Relaxed structures from a DFT study of the reaction Y* + WCl6(g) → [1 W in Y's place, with 3 Cl adsorbed]* + YCl3(g) at a top Y atom (originally bonded to 5 O) on bare bixbyite Y2O3(111)

They can include metastable forms and reference structures, such as a clean host or a free molecule. Learned potentials proposed many of the starting structures, and made any amorphous part.

A slab (Cl3O72WY47), relaxed in r2SCAN+rVV10 with the first 40 atoms held:
123
Lattice="14.9658 0 0 -7.4829 12.9608 0 0 0 27.5" pbc="T T F"
O -0.028 6.558 6
O -1.793 9.699 6
O 1.81 9.658 6
O 3.585 6.307 6.317
O -3.818 6.697 6.316
O 0.222 12.912 6.317
O 9.199 3.11 6.449
O 7.665 6.412 6.45
O 10.955 0.029 6.457
O 5.573 3.434 6.451
O 2.027 3.454 6.459
O 9.457 9.473 6.458
Y -0.003 8.639 6.75
Y 7.278 2.026 6.811
Y 9.565 5.29 6.811
Y 5.596 5.64 6.811
Y -1.866 5.791 6.893
Y 3.394 8.45 6.894
Y -1.538 11.675 6.894
Y 11.103 2.109 7.04
Y 3.754 2.286 7.041
Y 1.62 5.534 7.039
Y 7.582 8.562 7.041
Y -3.504 8.785 7.039
Y 1.873 11.597 7.039
Y 0.318 2.337 7.259
Y -5.621 11.512 7.259
Y 5.294 12.068 7.259
O 1.976 0.774 7.368
O 13.301 1.325 7.368
O 7.161 10.857 7.368
O 5.379 0.816 7.641
O 11.563 4.25 7.64
O 5.496 7.889 7.642
O -0.355 4.382 7.806
O 3.86 10.463 7.805
O -3.515 11.071 7.805
O -1.696 7.598 8.076
O 1.743 7.694 8.076
O -0.058 10.624 8.076
O 7.574 2.294 8.981
O 5.678 5.265 8.97
O 9.212 5.354 9.004
O 10.974 1.946 9.221
O 3.65 2.474 9.219
O 7.809 8.554 9.223
O 2.017 5.126 9.343
O 2.022 12.13 9.334
O 0.264 2.088 9.443
O -4.056 8.631 9.365
O -5.809 11.667 9.437
O 5.516 12.161 9.448
Y 5.577 1.304 9.833
Y 11.078 4.213 9.783
Y 5.809 7.468 9.83
Y 2.127 0.89 9.869
Y 13.11 1.399 9.869
Y 7.192 10.661 9.862
Y 0.024 4.325 10.007
Y 7.412 4.35 9.96
Y -3.755 10.78 10.019
Y 3.731 10.79 10.007
Y 9.09 1.123 10.13
Y 3.924 4.485 10.213
Y 1.834 7.268 10.227
Y 9.387 7.284 10.247
Y -2.094 7.738 10.216
Y 0.256 10.882 10.216
O -0.254 6.48 10.609
O 1.981 9.493 10.603
O -1.738 9.93 10.616
O -2.008 3.517 10.657
O 5.436 9.471 10.675
O -3.444 12.945 10.679
O 7.195 0.053 10.861
O 11.339 6.167 10.86
O 3.947 6.711 10.851
O 5.821 3.204 11.086
O 7.363 6.321 11.054
O 9.292 3.369 11.162
O 13.017 1.02 12.039
O 1.692 1.084 11.999
O 7.56 10.934 11.987
O 0.307 4.176 12.207
O -4.029 10.54 12.206
O 3.61 11.216 12.186
O 9.466 1.02 12.308
O 3.439 4.306 12.331
O 9.493 7.672 12.414
O 1.635 7.448 12.543
O -1.865 7.801 12.553
O 0.208 10.687 12.56
Y -1.592 3.141 12.937
Y -0.206 6.248 12.862
Y 2.17 9.608 12.85
Y -1.982 10.036 12.864
W 9.334 2.977 12.989
Y 5.623 9.978 12.973
Y -4.005 12.847 12.992
Y 3.685 6.505 13.108
Y -3.607 6.568 13.079
Y 0.021 12.811 13.073
Y 5.309 3.412 13.194
Y 7.587 6.616 13.204
Y 11.466 0.061 13.28
Y 1.84 2.926 13.303
Y 9.093 9.876 13.283
Y 7.476 12.951 13.258
O 9.273 4.763 13.425
O 4 8.607 13.505
O -1.946 12.18 13.506
O 7.707 2.446 13.624
O -2.056 5.172 13.554
O 5.696 5.536 13.592
O 10.949 2.57 13.7
O 7.228 8.644 13.695
O 3.835 1.958 13.751
O -0.062 2.065 14.017
O -5.714 11.928 14.026
O 5.658 11.924 14.008
Cl 1.767 5.341 14.886
Cl -3.732 8.74 14.903
Cl 1.943 11.925 14.897

A slab (Cl3O72WY47), relaxed in r2SCAN+rVV10 with the first 40 atoms held:
123
Lattice="14.9658 0 0 -7.4829 12.9608 0 0 0 27.5" pbc="T T F"
O -0.028 6.558 6
O -1.793 9.699 6
O 1.81 9.658 6
O 3.585 6.307 6.317
O -3.818 6.697 6.316
O 0.222 12.912 6.317
O 9.199 3.11 6.449
O 7.665 6.412 6.45
O 10.955 0.029 6.457
O 5.573 3.434 6.451
O 2.027 3.454 6.459
O 9.457 9.473 6.458
Y -0.003 8.639 6.75
Y 7.278 2.026 6.811
Y 9.565 5.29 6.811
Y 5.596 5.64 6.811
Y -1.866 5.791 6.893
Y 3.394 8.45 6.894
Y -1.538 11.675 6.894
Y 11.103 2.109 7.04
Y 3.754 2.286 7.041
Y 1.62 5.534 7.039
Y 7.582 8.562 7.041
Y -3.504 8.785 7.039
Y 1.873 11.597 7.039
Y 0.318 2.337 7.259
Y -5.621 11.512 7.259
Y 5.294 12.068 7.259
O 1.976 0.774 7.368
O 13.301 1.325 7.368
O 7.161 10.857 7.368
O 5.379 0.816 7.641
O 11.563 4.25 7.64
O 5.496 7.889 7.642
O -0.355 4.382 7.806
O 3.86 10.463 7.805
O -3.515 11.071 7.805
O -1.696 7.598 8.076
O 1.743 7.694 8.076
O -0.058 10.624 8.076
O 7.57 2.3 8.977
O 5.669 5.251 8.966
O 9.197 5.341 8.99
O 10.984 1.943 9.224
O 3.645 2.477 9.22
O 7.807 8.563 9.214
O 2.028 12.122 9.342
O 2.018 5.117 9.359
O -4.071 8.642 9.351
O -5.807 11.656 9.438
O 0.271 2.103 9.454
O 5.504 12.16 9.46
Y 2.131 0.87 9.832
Y 5.579 1.301 9.829
Y 11.075 4.209 9.778
Y 5.836 7.476 9.801
Y 13.115 1.398 9.886
Y 7.183 10.669 9.866
Y 7.41 4.347 9.955
Y 0.016 4.351 10.032
Y -3.735 10.772 10.046
Y 3.706 10.765 10.041
Y 9.09 1.124 10.121
Y 3.929 4.474 10.218
Y 1.834 7.256 10.228
Y 9.379 7.279 10.219
Y -2.136 7.751 10.2
Y 0.256 10.886 10.225
O -0.268 6.527 10.607
O -1.724 9.927 10.632
O -1.998 3.53 10.677
O 1.955 9.452 10.658
O 5.434 9.462 10.681
O -3.446 12.944 10.676
O 7.193 0.086 10.845
O 11.298 6.147 10.829
O 3.993 6.71 10.798
O 7.357 6.315 11.045
O 5.797 3.212 11.089
O 9.288 3.382 11.148
O 1.683 1.056 11.961
O 7.544 10.955 11.99
O 13.027 1.041 12.06
O -3.993 10.532 12.24
O 3.576 11.197 12.22
O 9.47 1.055 12.298
O 0.332 4.261 12.273
O 3.435 4.355 12.399
O 9.468 7.694 12.365
O 1.75 7.256 12.543
O -2.016 7.793 12.456
O 0.241 10.776 12.494
Y -0.302 6.415 12.857
Y -1.891 9.995 12.94
W 9.344 2.995 12.975
Y -1.573 3.182 12.953
Y 3.835 6.57 12.973
Y 2.073 9.532 12.955
Y 5.601 9.998 12.976
Y -3.977 12.795 12.987
Y -3.677 6.54 13.063
Y 0.024 12.834 13.068
Y 1.851 2.836 13.168
Y 5.335 3.402 13.202
Y 7.619 6.626 13.192
Y 11.448 0.058 13.278
Y 9.098 9.871 13.275
Y 7.462 12.941 13.267
O 9.306 4.795 13.394
O 3.988 8.632 13.528
O -1.932 12.17 13.523
O 7.71 2.491 13.619
O -2.057 5.206 13.56
O 5.747 5.518 13.602
O 3.839 1.948 13.719
O 10.955 2.599 13.694
O 7.209 8.643 13.673
O -0.015 2.086 14.014
O -5.715 11.931 14.017
O 5.651 11.938 14.02
Cl -0.004 8.581 14.72
Cl -3.885 8.632 14.921
Cl 1.928 12.052 14.923
